Relaxed structures: amorphous SiO2/HfO2 with an oxide layer of 50% Al and 50% Sm

Each slab has the added oxide between SiO2 below and HfO2 above. Learned potentials melted, quenched and relaxed it. DFT then relaxed only its middle, for up to 12 steps.

A slab (Al4Hf24O108Si24Sm4), relaxed in r2SCAN:
164
Lattice="10.5 0 0 0 10.5 0 0 0 29" pbc="T T F"
O 3.533 9.895 5.323
O 1.272 0.677 5.411
O 3.287 2.171 5.378
O 3.229 7.18 5.672
O 9.991 2.781 5.766
Si 2.821 0.724 5.926
O 2.45 4.68 5.889
O 9.232 0.253 6.115
O 5.011 3.895 6.066
Si 0.002 1.269 6.173
O 7.404 2.807 6.222
Si 3.462 3.5 6.285
Si 3.416 8.642 6.353
Si 2.376 6.126 6.583
Si 8.826 3.444 6.693
O 0.836 6.633 6.745
O 8.62 5.064 6.792
Si 6.089 3.212 7.07
O 1.993 8.897 7.149
O 7.237 9.408 7.24
O 4.726 8.61 7.286
Si 8.752 9.887 7.414
O 3.221 0.674 7.532
O 6.768 6.92 7.486
O 9.786 8.64 7.587
O 0.48 1.343 7.732
Si 0.744 7.982 7.676
O 5.498 1.942 7.892
O 3.233 3.182 7.885
Si 7.53 5.58 7.908
Si 6.188 8.374 7.904
O 6.457 4.384 8.121
O 3.021 6.167 8.098
O 9.069 2.975 8.235
Si 3.953 1.817 8.434
O 8.807 0.345 8.733
Si 9.789 1.639 8.792
O 8.366 5.936 9.242
O 1.153 7.545 9.214
Si 2.308 6.406 9.541
O 6.097 8.475 9.517
O 3.945 1.533 9.988
O 1.447 5.121 10.136
O 10.039 2.053 10.336
O 3.439 6.626 10.63
Si 8.302 5.808 10.844
Si 6.276 8.126 11.07
O 8.406 4.197 11.169
O 6.804 6.523 11.238
Si 3.488 1.887 11.487
Si 9.546 3.071 11.513
O 3.034 3.459 11.516
Si 1.74 4.466 11.588
O 9.442 6.572 11.628
O 7.16 9.327 11.726
O 2.266 0.944 11.87
O 4.973 8.126 12.038
O 0.398 3.749 12.079
O 0.582 9.339 12.244
O 4.769 1.717 12.468
Sm 4.47 5.869 12.467
O 8.963 2.224 12.733
O 2.173 5.522 12.762
Sm 0.516 7.291 12.853
Si 1.624 10.349 12.903
Si 7.143 9.429 13.358
O 2.823 9.448 13.525
Al 4.387 8.766 13.613
O 7.505 7.86 13.7
O 8.239 0.009 13.816
Si 5.212 2.368 13.902
O 4.696 3.911 13.878
O 0.895 0.765 14.042
Si 8.285 1.612 14.031
O 5.724 9.821 14.081
O 6.802 2.261 14.176
O 4.408 7.187 14.407
O 9.801 7.218 14.826
O 0.682 4.49 15.145
Si 8.194 7.507 15.111
O 4.465 1.637 15.153
Sm 2.835 3.857 15.304
O 9.039 1.899 15.446
O 7.842 6.058 15.798
Hf 0.401 0.907 15.885
O 7.826 8.797 15.981
Hf 9.971 5.543 16.086
Al 4.812 0.221 16.179
Al 4.168 7.277 16.204
O 3.078 5.84 16.286
O 4.016 9.122 16.29
O 1.824 2.124 16.399
O 1.113 9.68 16.416
O 6.308 0.375 17.206
O 5.616 7.033 17.338
Sm 7.728 2.282 17.533
O 9.015 4.343 17.544
O 0.512 6.454 17.467
O 9.149 0.306 17.639
O 6.323 4.04 17.621
O 3.772 0.717 17.668
O 3.6 3.744 17.717
Hf 7.268 5.785 17.933
Hf 7.703 9.326 17.868
Hf 2.42 9.505 17.862
O 8.532 7.452 18.003
Al 2.514 2.256 18.14
O 3.11 7.529 18.074
Hf 2.29 5.499 18.193
O 1.27 3.631 18.465
O 1.43 0.876 18.629
O 0.807 8.97 19.115
Hf 5.016 3.879 19.226
O 6.096 9.15 19.168
Hf 5.028 0.491 19.298
Hf 10.133 7.35 19.282
Hf 4.802 7.484 19.254
Hf 10.218 0.284 19.366
O 6.186 2.135 19.366
Hf 10.096 4.131 19.362
O 6.051 5.789 19.531
O 9.198 2.229 19.582
O 3.586 2.206 19.745
O 3.605 5.612 19.724
O 3.625 9.37 19.739
O 8.732 5.661 19.757
O 0.85 5.786 19.775
O 8.82 9.258 19.765
O 4.746 0.469 21.404
O 9.998 0.459 21.419
O 4.747 3.966 21.405
O 9.999 3.96 21.421
O 4.748 7.467 21.401
O 9.999 7.463 21.422
O 2.219 0.463 21.6
O 7.471 0.472 21.611
O 2.222 3.966 21.603
O 7.473 3.969 21.61
O 2.219 7.465 21.598
O 7.475 7.47 21.61
Hf 3.339 2.215 21.886
Hf 8.59 2.219 21.905
Hf 3.338 5.718 21.885
Hf 8.59 5.718 21.906
Hf 3.337 9.215 21.883
Hf 8.589 9.221 21.904
Hf 0.757 0.461 22.998
Hf 5.998 0.471 22.993
Hf 0.759 3.962 23
Hf 6 3.969 22.993
Hf 0.757 7.463 23
Hf 6 7.47 22.99
O 1.909 2.212 23.418
O 4.708 2.222 23.361
O 7.15 2.222 23.428
O 9.967 2.212 23.374
O 1.905 5.717 23.418
O 4.707 5.723 23.36
O 7.147 5.72 23.423
O 9.962 5.711 23.379
O 1.906 9.21 23.418
O 4.707 9.22 23.357
O 7.147 9.222 23.424
O 9.962 9.219 23.377

A slab (Al4Hf24O108Si24Sm4), relaxed in r2SCAN:
164
Lattice="10.5 0 0 0 10.5 0 0 0 29" pbc="T T F"
O 6.418 1.572 5.342
O 4.098 6.416 5.343
O 6.151 4.342 5.368
O 1.29 6.825 5.388
O 8.534 3.008 5.515
O 9.166 7.465 5.488
O 7.341 9.453 5.649
O 0.769 2.7 5.914
Si 6.956 3.012 5.912
O 6.619 6.899 5.919
O 4.811 10.078 5.907
O 10.021 4.987 5.977
Si 5.498 5.743 5.976
Si 6.309 0.128 6.101
Si 10.364 6.546 6.118
Si 2.75 7.057 6.082
Si 7.791 7.989 6.202
Si 9.867 3.431 6.323
O 2.774 8.665 6.313
O 2.642 0.963 6.372
Si 3.431 10.082 6.736
Si 2.055 2.389 6.87
O 3.116 3.634 6.891
O 6.863 2.955 7.545
O 5.06 5.32 7.482
O 2.64 6.227 7.476
O 6.517 0.387 7.687
O 10.346 6.828 7.729
Si 3.524 4.917 7.835
O 8.091 8.083 7.81
O 9.66 3.035 7.897
O 3.594 10.123 8.342
O 1.585 2.335 8.428
Si 6.589 1.735 8.572
Si 9.029 7.041 8.649
O 8.13 5.674 8.823
Si 0.152 2.646 9.103
O 5.146 2.045 9.269
O 3.395 4.716 9.418
O 7.583 1.41 9.817
O 10.289 1.342 9.94
Si 3.125 9.88 9.872
O 0.088 3.897 10.111
O 9.607 7.425 10.125
O 1.516 9.837 10.072
O 5.925 4.638 10.175
Si 7.275 5.503 10.196
O 3.836 8.555 10.415
O 6.823 7.02 10.592
Si 4.377 4.652 10.7
O 3.492 0.685 10.761
Si 4.595 1.833 10.788
Si 0.446 0.236 10.91
O 6.966 9.619 11.139
Si 7.207 0.722 11.25
O 8.274 4.771 11.245
O 9.696 9.749 11.184
O 4.051 3.227 11.401
Si 9.832 4.375 11.442
Si 9.757 8.187 11.554
O 5.797 1.345 11.742
O 4.145 5.85 11.755
Al 4.173 7.606 11.772
Si 6.979 8.131 11.769
O 0.212 5.527 12.114
O 0.977 0.876 12.293
O 8.239 1.213 12.382
O 8.43 7.875 12.464
O 0.573 8.073 12.487
O 9.943 3.317 12.703
O 5.7 7.85 12.722
O 3.129 7.903 13.145
Al 0.306 1.955 13.449
Si 1.626 7.708 13.624
Al 0.466 4.744 13.676
Si 8.078 1.408 13.987
O 1.517 6.176 14.248
O 1.278 3.218 14.327
O 7.559 2.809 14.54
O 7.277 0.132 14.594
O 9.641 1.124 14.577
Sm 4.604 6.381 14.563
O 9.73 5.303 14.848
O 1.348 8.501 15.061
O 3.956 4.428 15.251
O 3.038 1.203 15.549
O 4.177 8.255 15.667
O 9.148 7.947 15.796
Hf 2.606 3.251 15.902
Hf 8.505 9.747 15.897
Sm 8.078 4.296 16.007
Hf 0.194 6.619 15.961
Hf 2.818 9.792 15.964
O 6.31 5.775 16.397
O 1.316 5.005 16.684
O 6.983 9.738 17.209
O 6.795 3.044 17.549
O 1.542 10.131 17.461
O 4.09 3.033 17.584
O 9.66 5.892 17.616
Sm 5.413 8.007 17.642
O 9.402 10.351 17.566
Sm 5.562 1.134 17.729
O 1.544 2.714 17.687
O 9.542 3.042 17.689
O 4.064 6.165 17.744
O 4.047 9.874 17.653
Hf 5.402 4.617 17.913
Al 0.328 4.42 18.146
Hf 0.362 1.158 18.171
O 1.81 7.949 18.979
O 7.21 7.938 19.035
O 7.106 4.925 19.093
Hf 8.157 2.923 19.224
Hf 8.228 9.762 19.189
O 7.169 1.056 19.274
Hf 2.943 2.806 19.31
O 1.734 4.656 19.311
Hf 2.87 6.346 19.325
Hf 8.543 6.438 19.285
Hf 2.78 9.693 19.265
O 1.767 1.03 19.608
O 4.323 1.231 19.66
O 9.603 1.216 19.738
O 4.351 4.512 19.73
O 9.619 4.542 19.741
O 4.27 8.139 19.71
O 9.574 8.194 19.745
O 3.169 2.873 21.365
O 8.418 2.873 21.368
O 3.169 6.375 21.365
O 8.418 6.374 21.367
O 3.169 9.873 21.364
O 8.419 9.871 21.366
O 0.446 2.87 21.567
O 5.698 2.872 21.563
O 0.446 6.37 21.565
O 5.698 6.371 21.562
O 0.447 9.87 21.564
O 5.697 9.872 21.561
Hf 4.586 1.123 21.849
Hf 4.585 4.623 21.848
Hf 4.585 8.122 21.847
Hf 9.836 1.118 21.852
Hf 9.834 4.619 21.853
Hf 9.834 8.119 21.852
Hf 1.922 2.869 22.952
Hf 7.171 2.871 22.952
Hf 1.922 6.369 22.952
Hf 7.171 6.371 22.952
Hf 1.923 9.868 22.951
Hf 7.17 9.871 22.951
O 3.219 1.121 23.321
O 8.468 1.12 23.325
O 3.217 4.621 23.32
O 8.467 4.623 23.326
O 3.219 8.122 23.323
O 8.468 8.122 23.327
O 0.777 1.118 23.377
O 6.026 1.122 23.374
O 0.777 4.62 23.38
O 6.026 4.623 23.376
O 0.778 8.119 23.377
O 6.027 8.122 23.374

A slab (Al4Hf24O108Si24Sm4), relaxed in r2SCAN:
164
Lattice="10.5 0 0 0 10.5 0 0 0 29" pbc="T T F"
O 2.559 4.74 5.325
O 4.433 6.752 5.339
O 5.259 4.156 5.395
O 10.474 4.151 5.662
Si 4.066 5.213 5.773
O 2.59 8.597 5.772
O 5.133 9.379 5.835
O 5.955 1.586 5.88
O 7.864 3.404 6.073
O 10.284 9.016 6.05
Si 4.122 8.143 6.178
Si 6.244 3.152 6.259
Si 1.242 4.993 6.277
O 0.971 6.608 6.308
O 7.634 10.082 6.336
Si 6.064 0.06 6.493
Si 1.165 8.214 6.479
Si 9.262 3.897 6.737
Si 8.955 9.348 6.976
O 3.843 5.244 7.372
O 9.126 5.378 7.379
O 8.441 7.936 7.549
O 5.896 3.523 7.805
O 1.379 4.453 7.829
O 4.256 7.725 7.776
O 5.434 0.229 7.993
O 9.848 2.943 7.952
O 1.408 8.662 8.013
O 7.574 1.74 8.14
O 6.817 6.023 8.153
Si 8.358 6.497 8.229
O 9.446 10.3 8.19
Si 3.867 6.323 8.566
Si 8.943 1.289 8.682
Si 0.545 3.571 8.926
Si 6.134 4.733 8.867
O 1.356 2.282 9.415
Si 5.153 0.567 9.537
O 2.683 6.769 9.538
Si 1.629 8.067 9.53
O 3.787 1.396 9.639
O 4.896 5.581 9.602
O 8.611 6.385 9.812
O 10.436 4.535 9.99
O 0.362 7.262 10.138
O 9.449 1.524 10.227
O 6.811 4.089 10.178
O 5.154 9.625 10.327
O 6.285 1.418 10.428
Si 2.684 2.342 10.359
O 3.023 3.889 10.474
O 2.045 9.217 10.525
Si 9.988 5.986 10.566
Si 6.592 2.829 11.185
O 2.422 1.753 11.843
Si 9.244 1.765 11.823
Sm 4.027 5.118 11.902
Si 5.174 9.386 11.925
O 7.982 2.824 12.059
O 9.888 5.602 12.091
O 5.398 3.228 12.255
O 4.33 8.004 12.306
O 8.678 0.38 12.432
O 4.362 0.094 12.626
O 0.011 2.295 12.59
O 6.645 9.318 12.579
Sm 2.046 10.035 12.552
Al 1.545 2.538 13.437
O 2.933 3.757 13.431
Si 7.459 10.454 13.416
O 9.646 7.867 13.469
Hf 4.426 1.925 13.666
Al 9.95 6.148 13.682
O 6.529 1.21 13.822
O 3.374 6.194 13.855
Si 3.954 7.702 13.941
O 0.342 10.202 14.085
O 2.575 1.258 14.248
O 2.924 8.833 14.411
Si 9.747 9.082 14.495
O 5.415 7.745 14.643
Sm 7.443 3.385 14.729
O 0.905 6.171 14.745
O 8.221 9.799 14.735
Al 2.183 4.934 14.751
O 0.952 3.456 14.867
O 6.194 5.189 14.912
O 9.098 5.195 14.946
O 5.069 2.738 15.334
Si 6.365 6.663 15.464
O 7.886 7.291 15.613
O 10.285 8.555 15.941
Sm 1.823 10.331 15.948
O 8.754 2.426 16.221
Al 10.404 3.11 16.249
O 2.85 4.723 16.367
Hf 10.029 6.553 16.364
O 3.204 1.379 16.992
Hf 4.033 3.277 17.03
O 5.92 7.068 17.004
Hf 7.374 8.829 16.963
O 5.981 10.125 17.085
O 0.491 1.687 17.183
O 10.479 4.649 17.287
O 1.457 6.987 17.603
O 8.938 9.815 17.846
O 5.187 4.619 17.957
O 9.065 7.002 18.108
O 1.945 9.826 18.122
Hf 9.055 1.372 18.329
Hf 1.825 5.133 18.381
O 2.628 3.284 18.576
Hf 2.067 1.318 18.746
O 8.539 3.195 18.761
Hf 5.393 6.409 18.828
O 4.297 8.406 18.993
O 6.935 8.448 18.96
Hf 8.958 5.004 19.12
Hf 2.208 8.15 19.123
Hf 5.485 10.083 19.059
O 3.357 6.129 19.428
O 7.299 0.677 19.506
Hf 9.029 8.6 19.475
O 3.866 0.745 19.571
O 0.113 1.031 19.57
O 7.196 5.861 19.608
O 0.311 5.522 19.651
O 0.357 8.253 19.875
O 1.994 4.608 21.21
O 5.496 4.609 21.21
O 8.997 4.608 21.209
O 1.996 9.857 21.211
O 5.494 9.858 21.211
O 8.997 9.857 21.212
O 1.996 1.883 21.404
O 5.496 1.883 21.406
O 8.993 1.883 21.403
O 1.995 7.135 21.402
O 5.495 7.135 21.405
O 8.995 7.134 21.403
Hf 0.244 0.768 21.693
Hf 3.745 0.768 21.694
Hf 7.244 0.769 21.695
Hf 0.244 6.019 21.692
Hf 3.744 6.019 21.692
Hf 7.245 6.019 21.693
Hf 1.996 3.354 22.793
Hf 5.496 3.355 22.793
Hf 8.995 3.355 22.793
Hf 1.995 8.604 22.794
Hf 5.496 8.605 22.795
Hf 8.996 8.604 22.795
O 0.244 2.207 23.216
O 3.745 2.207 23.219
O 7.245 2.206 23.221
O 0.244 4.649 23.166
O 3.744 4.649 23.166
O 7.247 4.648 23.166
O 0.245 7.456 23.218
O 3.744 7.457 23.218
O 7.246 7.456 23.22
O 0.246 9.899 23.169
O 3.745 9.898 23.169
O 7.245 9.897 23.169

A slab (Al4Hf24O108Si24Sm4), relaxed in r2SCAN:
164
Lattice="10.5 0 0 0 10.5 0 0 0 29" pbc="T T F"
O 8.712 0.802 5.298
O 0.924 1.578 5.413
O 3.571 0.845 5.465
O 9.361 3.34 5.54
O 3.072 6.178 5.454
O 2.744 3.464 5.554
O 8.337 8.736 5.739
O 6.132 10.405 5.696
Si 9.87 1.815 5.878
O 0.664 5.128 5.861
O 8.807 6.131 5.949
O 4.128 8.732 5.924
Si 2.43 1.911 5.982
Si 7.721 10.218 6.041
Si 2.249 4.91 6.102
Si 4.583 10.281 6.223
Si 9.651 4.77 6.284
Si 3.612 7.319 6.51
Si 8.448 7.494 6.78
O 4.711 6.505 7.388
O 9.931 1.533 7.481
O 7.008 7.413 7.474
O 2.352 7.602 7.52
O 2.51 1.845 7.609
O 2.392 4.998 7.727
O 7.852 10.403 7.654
O 4.439 0.126 7.826
O 9.295 4.494 7.856
O 9.434 7.773 8.058
O 7.606 2.42 8.15
O 6.715 4.896 8.238
Si 6.062 6.389 8.249
Si 8.604 1.15 8.335
Si 3.667 1.329 8.628
Si 7.96 3.932 8.609
Si 2.115 6.365 8.559
O 4.771 2.489 9.004
O 0.682 6.405 9.189
Si 10.045 7.48 9.518
O 5.737 6.74 9.799
O 2.938 0.645 9.865
O 8.898 0.819 9.855
O 3.154 6.37 9.865
O 8.354 4.071 10.157
O 0.211 8.766 10.278
Si 4.036 3.11 10.442
O 2.459 3.488 10.441
O 9.011 6.678 10.479
Si 4.537 6.059 10.651
O 4.846 4.445 10.779
O 0.297 2.186 11.002
Si 9.137 5.169 11.095
O 0.206 4.768 11.208
Si 9.455 1.349 11.271
Si 3.343 0.215 11.358
Si 1.153 3.48 11.466
O 4.47 9.671 11.635
O 4.062 1.908 11.708
Si 0.485 9.392 11.768
O 1.923 10.17 11.962
O 9.849 0.009 12.102
O 8.323 2.055 12.138
O 4.661 6.563 12.2
O 8.397 5.05 12.499
O 0.201 8.262 12.883
O 1.563 3.402 12.999
Al 7.904 3.519 13.097
Al 4.774 2.304 13.395
O 6.29 3.065 13.441
Sm 5.29 8.81 13.522
O 7.608 9.118 13.714
O 5.339 0.624 13.812
O 3.937 4.455 13.8
Si 4.524 5.939 13.759
Sm 7.651 0.928 14.274
Hf 9.349 8.39 14.309
O 6.045 6.292 14.357
O 8.754 2.971 14.541
Al 2.439 3.66 14.483
O 3.584 7.014 14.456
O 3.483 2.196 14.678
O 8.718 6.584 14.863
O 9.561 10.332 15.226
O 4.135 9.333 15.412
Si 7.211 6.494 15.527
Hf 4.391 0.702 15.775
O 1.442 4.245 15.804
O 0.481 8.402 15.812
O 6.393 1.004 16.138
Sm 9.575 4.204 16.087
Si 0.253 9.95 16.263
O 1.676 0.243 16.398
O 7.359 5.132 16.399
Sm 2.689 7.849 16.353
O 6.986 7.832 16.388
O 2.995 5.997 17.574
O 4.254 0.584 17.716
O 10.484 5.847 17.662
O 0.094 2.82 17.841
O 7.93 2.884 17.838
O 10.274 10.143 17.809
O 2.613 2.784 17.923
O 5.366 2.989 17.941
Hf 1.64 4.588 18.03
Hf 6.557 1.243 18.129
O 5.723 6.404 18.102
Hf 6.633 4.535 18.236
Al 6.622 7.992 18.18
Hf 1.469 1.193 18.293
O 6.255 9.708 18.328
O 3.287 8.349 18.606
O 8.252 7.935 18.961
Hf 4.109 6.398 19.339
O 8.204 0.924 19.37
Hf 9.303 2.814 19.401
O 8.249 4.815 19.404
Hf 9.641 6.344 19.4
Hf 4.37 9.852 19.387
Hf 3.998 2.804 19.46
Hf 9.275 9.674 19.501
O 2.951 4.629 19.641
O 2.841 0.931 19.717
O 0.158 1.141 19.893
O 5.469 1.232 19.932
O 0.272 4.564 19.873
O 5.429 4.594 19.916
O 0.124 8.123 19.921
O 5.432 8.045 19.956
O 4.271 2.843 21.548
O 9.525 2.861 21.547
O 9.528 6.361 21.546
O 4.277 6.332 21.553
O 9.523 9.85 21.555
O 4.27 9.856 21.557
O 1.548 2.854 21.749
O 6.8 2.852 21.735
O 6.801 6.349 21.737
O 1.555 6.355 21.746
O 1.549 9.852 21.762
O 6.795 9.853 21.751
Hf 0.436 1.104 22.04
Hf 5.679 1.104 22.037
Hf 0.436 4.607 22.033
Hf 5.68 4.599 22.031
Hf 0.436 8.102 22.044
Hf 5.687 8.098 22.035
Hf 3.02 2.85 23.136
Hf 8.264 2.856 23.128
Hf 3.019 6.346 23.138
Hf 8.27 6.352 23.128
Hf 3.021 9.85 23.145
Hf 8.267 9.854 23.136
O 4.31 1.103 23.514
O 9.556 1.111 23.502
O 4.309 4.59 23.508
O 9.556 4.611 23.498
O 4.311 8.094 23.502
O 9.559 8.103 23.511
O 1.869 1.105 23.57
O 7.117 1.109 23.561
O 1.866 4.605 23.566
O 7.115 4.603 23.557
O 1.871 8.097 23.575
O 7.12 8.1 23.559

A slab (Al4Hf24O108Si24Sm4), relaxed in r2SCAN:
164
Lattice="10.5 0 0 0 10.5 0 0 0 29" pbc="T T F"
O 4.519 5.859 5.232
O 4.384 8.617 5.333
O 6.736 7.377 5.371
O 4.951 3.143 5.566
O 8.844 5.83 5.709
O 5.227 0.574 5.768
Si 5.155 7.275 5.755
O 8.979 3.137 5.908
O 2.621 10.382 6.021
O 0.638 4.596 6.165
Si 4.517 4.554 6.223
Si 4.161 9.939 6.24
Si 8.043 7.101 6.306
O 8.569 0.456 6.414
Si 9.541 4.578 6.425
O 9.036 8.365 6.368
O 1.422 2.11 6.476
Si 5.426 1.963 6.583
Si 8.461 1.982 6.93
O 3.075 4.313 6.916
Si 1.624 3.633 7.03
Si 1.598 0.597 7.056
O 6.899 2.22 7.149
Si 9.264 9.726 7.204
O 0.322 10.137 7.249
O 5.689 4.797 7.33
O 5.017 7.252 7.381
O 7.51 6.721 7.803
O 4.508 1.939 7.937
O 4.37 9.854 7.88
O 9.303 4.631 8.058
Si 6.006 6.187 8.102
O 9.339 2.092 8.311
O 2.257 0.732 8.535
O 1.1 3.578 8.583
Si 3.866 0.668 8.721
O 8.564 9.489 8.671
Si 10.008 3.449 8.943
O 5.341 6.275 9.582
O 2.419 6.937 10.013
Si 9.069 8.916 10.15
O 4.367 0.457 10.203
O 0.159 8.369 10.292
Si 4.021 6.796 10.424
O 9.825 3.573 10.525
O 8.145 7.712 10.626
Si 1.142 7.267 10.998
O 4.357 8.297 10.958
O 8.948 10.158 11.224
O 0.203 5.945 11.314
O 3.925 5.505 11.419
Si 4.333 9.874 11.408
Si 10.24 4.45 11.825
O 2.893 10.297 12.098
O 5.599 10.171 12.302
Sm 8.164 6.746 12.524
O 1.703 7.731 12.474
O 0.98 3.712 12.605
O 0.337 0.509 12.774
O 8.989 4.632 12.806
Si 4.651 5.013 12.758
Si 9.327 10.338 12.787
O 6.024 5.928 12.961
O 4.624 3.461 13.111
Si 1.856 0.241 13.213
O 9.194 8.902 13.571
O 8.421 0.828 13.699
O 2.322 1.723 13.868
O 3.86 5.797 13.942
Si 2.355 8.121 13.929
O 3.965 8.363 13.89
Si 1.279 3.038 14.027
Al 5.199 7.143 14.143
Sm 6.388 10.462 14.217
O 6.729 8.085 14.307
O 1.78 9.61 14.369
Al 3.936 2.835 14.604
O 9.529 6.562 14.561
O 0 2.787 14.94
O 2.372 3.879 14.899
O 1.907 7.097 15.12
O 5.045 1.548 15.162
Hf 8.498 7.947 15.399
Sm 9.063 4.605 15.485
O 7.63 2.754 15.8
Hf 3.02 5.653 15.812
O 7.38 6.174 15.925
O 4.833 6.738 15.945
Sm 9.26 1.213 16.031
O 4.623 3.871 16.037
Al 5.961 2.65 16.232
O 7.885 9.866 16.159
Si 6.112 6.372 16.856
O 8.998 7.808 17.45
O 9.568 5.191 17.62
O 2.708 5.139 17.733
O 5.918 5.188 17.918
O 6.233 7.648 17.899
O 9.601 2.355 17.975
O 2.817 2.483 17.988
O 5.809 2.451 17.959
O 2.884 7.674 18.02
O 5.848 10.204 18.018
O 9.787 10.158 18.126
Hf 7.707 9.319 18.196
O 2.359 10.222 18.182
Hf 4.219 3.842 18.328
Hf 4.127 9.2 18.486
Al 0.854 9.557 18.793
Hf 9.61 4.012 19.212
Hf 9.506 6.862 19.2
Hf 2.451 6.394 19.435
O 7.726 0.268 19.628
Hf 9.55 1.178 19.645
Hf 5.92 1.264 19.555
Hf 2.485 1.41 19.559
O 0.566 5.539 19.648
O 8.037 5.53 19.711
Hf 6.136 6.417 19.675
O 0.736 8.066 19.724
O 4.27 5.423 19.785
O 4.197 0.221 19.859
O 7.854 8.078 19.905
O 0.659 2.801 20.026
O 4.575 8.016 20.017
O 0.82 0.259 20.076
O 4.363 2.74 20.065
O 8.094 2.809 20.054
O 2.599 6.878 21.647
O 9.59 6.875 21.648
O 2.602 1.622 21.672
O 6.094 1.62 21.673
O 9.589 1.62 21.674
O 6.092 6.873 21.651
O 2.601 9.405 21.845
O 6.104 9.403 21.848
O 9.599 9.403 21.846
O 2.599 4.149 21.857
O 6.094 4.146 21.867
O 9.595 4.146 21.862
Hf 0.849 8.288 22.125
Hf 4.35 8.286 22.127
Hf 7.849 8.285 22.129
Hf 0.847 3.034 22.154
Hf 4.346 3.031 22.159
Hf 7.844 3.032 22.16
Hf 2.602 0.364 23.249
Hf 2.598 5.626 23.236
Hf 6.094 5.626 23.243
Hf 9.596 5.626 23.238
Hf 6.101 0.364 23.252
Hf 9.599 0.364 23.251
O 0.848 1.659 23.624
O 4.348 1.658 23.633
O 7.843 1.66 23.634
O 0.846 6.918 23.597
O 4.344 6.918 23.604
O 7.843 6.919 23.605
O 0.848 4.479 23.672
O 4.343 4.476 23.679
O 7.846 4.479 23.677
O 0.851 9.716 23.663
O 4.352 9.714 23.663
O 7.853 9.715 23.668

A slab (Al4Hf24O108Si24Sm4), relaxed in r2SCAN:
164
Lattice="10.5 0 0 0 10.5 0 0 0 29" pbc="T T F"
O 7.79 6.24 5.338
O 10.41 6.859 5.328
O 4.939 6.402 5.39
O 6.233 4.165 5.563
O 9.533 4.225 5.668
O 2.525 7.428 5.713
O 0.733 9.463 5.699
O 2.498 0.951 5.878
Si 6.339 5.727 5.893
Si 9.263 5.832 5.921
O 10.414 1.648 5.985
O 7.831 2.153 5.96
Si 0.988 7.881 6.049
O 5.089 1.95 6.122
Si 1.001 0.464 6.326
Si 6.422 2.822 6.431
Si 9.294 2.764 6.394
Si 3.802 6.824 6.505
Si 3.625 1.691 6.79
O 2.949 3.075 7.276
O 3.467 5.588 7.538
O 6.349 5.993 7.5
O 9.305 6.053 7.545
O 4.55 7.909 7.47
O 0.857 7.606 7.651
O 0.977 0.293 7.932
O 1.061 4.887 7.888
O 3.947 0.714 8.023
O 9.174 3.035 8.018
O 6.599 3.22 8.018
O 7.126 8.416 7.975
Si 2.572 4.368 8.151
Si 5.906 7.375 8.205
Si 0.24 6.236 8.281
O 9.079 9.995 8.663
O 6.504 0.295 8.768
Si 7.905 3.385 8.995
Si 7.565 9.588 8.994
Si 0.071 10.342 9.203
Si 4.991 0.661 9.28
O 2.862 4.363 9.734
O 7.95 4.855 9.666
O 5.685 7.154 9.787
O 0.076 6.402 9.85
O 0.93 9.239 10.043
O 5.073 2.068 10.099
O 10.183 0.957 10.315
O 7.632 2.416 10.309
O 4.588 10.065 10.416
O 7.456 9.021 10.521
O 1.105 2.906 10.899
Si 6.534 7.782 11.001
Si 6.229 2.58 11.12
Si 2.229 4.008 11.186
Si 7.699 5.014 11.263
Si 0.557 1.546 11.534
O 6.227 4.246 11.492
O 7.52 6.648 11.607
Si 1.423 9.347 11.606
O 1.72 0.44 11.87
O 2.916 8.722 11.927
Si 4.382 9.409 11.884
Sm 10.181 6.566 11.95
O 3.389 3.427 12.106
O 1.509 5.176 12.106
O 5.5 8.238 12.139
O 8.907 4.642 12.181
O 6.072 2.026 12.59
O 0.39 8.624 12.57
O 10.31 1.737 12.918
O 4.588 10.383 13.184
Sm 4.825 4.098 13.444
Al 1.486 4.97 13.896
Al 5.724 1.103 14.074
O 7.39 0.342 14.286
O 3.139 5.438 14.3
Si 0.345 2.024 14.441
O 0.358 6.233 14.409
O 1.123 3.415 14.48
O 4.371 2.177 14.73
Sm 3.102 10.192 14.937
O 1.255 0.814 15.039
O 5.421 7.566 15.129
O 9.417 2.113 15.227
Si 8.017 1.405 15.417
O 6.748 2.412 15.394
O 2.378 8.02 15.496
Sm 7.129 8.921 15.518
Hf 3.914 6.608 15.725
O 5.289 4.739 15.763
Hf 0.41 7.527 15.926
Al 5.205 2.998 16.037
O 5.257 10.449 16.017
O 9.354 8.718 16.075
O 8.101 0.503 16.752
O 10.493 6.297 17.438
O 4.515 3.169 17.606
O 10.447 3.508 17.726
O 4.042 6.115 17.669
O 7.389 6.158 17.718
O 0.803 8.725 17.75
O 3.614 8.767 17.839
O 6.957 8.863 17.771
O 7.398 3.618 17.873
Hf 9.516 10.035 17.918
Hf 5.725 4.967 18.079
Hf 5.253 10.017 18.06
Hf 9.081 4.907 18.151
O 0.765 0.577 18.358
Al 2.124 9.84 18.396
O 3.386 0.617 18.482
O 5.822 1.126 19.117
O 8.968 1.122 19.173
Hf 0.27 2.377 19.231
Hf 3.951 2.339 19.332
Hf 0.429 7.344 19.341
Hf 7.317 7.526 19.296
Hf 7.4 2.323 19.394
Hf 3.781 7.35 19.372
O 9.141 8.872 19.547
O 2.073 6.339 19.555
O 5.636 6.343 19.589
O 9.127 6.316 19.631
O 2.135 3.113 19.715
O 5.592 3.657 19.832
O 5.5 8.867 19.82
O 9.091 3.642 19.867
O 2.077 8.916 19.898
O 0.349 2.439 21.47
O 3.847 2.438 21.47
O 7.348 2.438 21.471
O 0.346 7.689 21.471
O 3.849 7.689 21.473
O 7.348 7.689 21.473
O 0.352 4.964 21.663
O 3.848 4.963 21.666
O 7.349 4.962 21.669
O 0.349 10.214 21.666
O 3.851 10.213 21.665
O 7.348 10.213 21.67
Hf 2.099 3.849 21.955
Hf 9.1 3.85 21.954
Hf 5.597 3.85 21.954
Hf 2.099 9.101 21.955
Hf 5.598 9.099 21.959
Hf 9.099 9.099 21.957
Hf 0.35 1.186 23.053
Hf 3.849 1.184 23.053
Hf 7.349 1.185 23.055
Hf 0.35 6.434 23.053
Hf 3.848 6.434 23.055
Hf 7.35 6.434 23.055
O 2.099 2.478 23.426
O 5.595 2.476 23.425
O 9.1 2.476 23.424
O 2.095 7.728 23.425
O 5.598 7.727 23.43
O 9.099 7.724 23.428
O 2.1 0.037 23.479
O 5.598 0.037 23.484
O 9.1 0.037 23.48
O 2.1 5.287 23.482
O 5.597 5.288 23.479
O 9.102 5.285 23.479
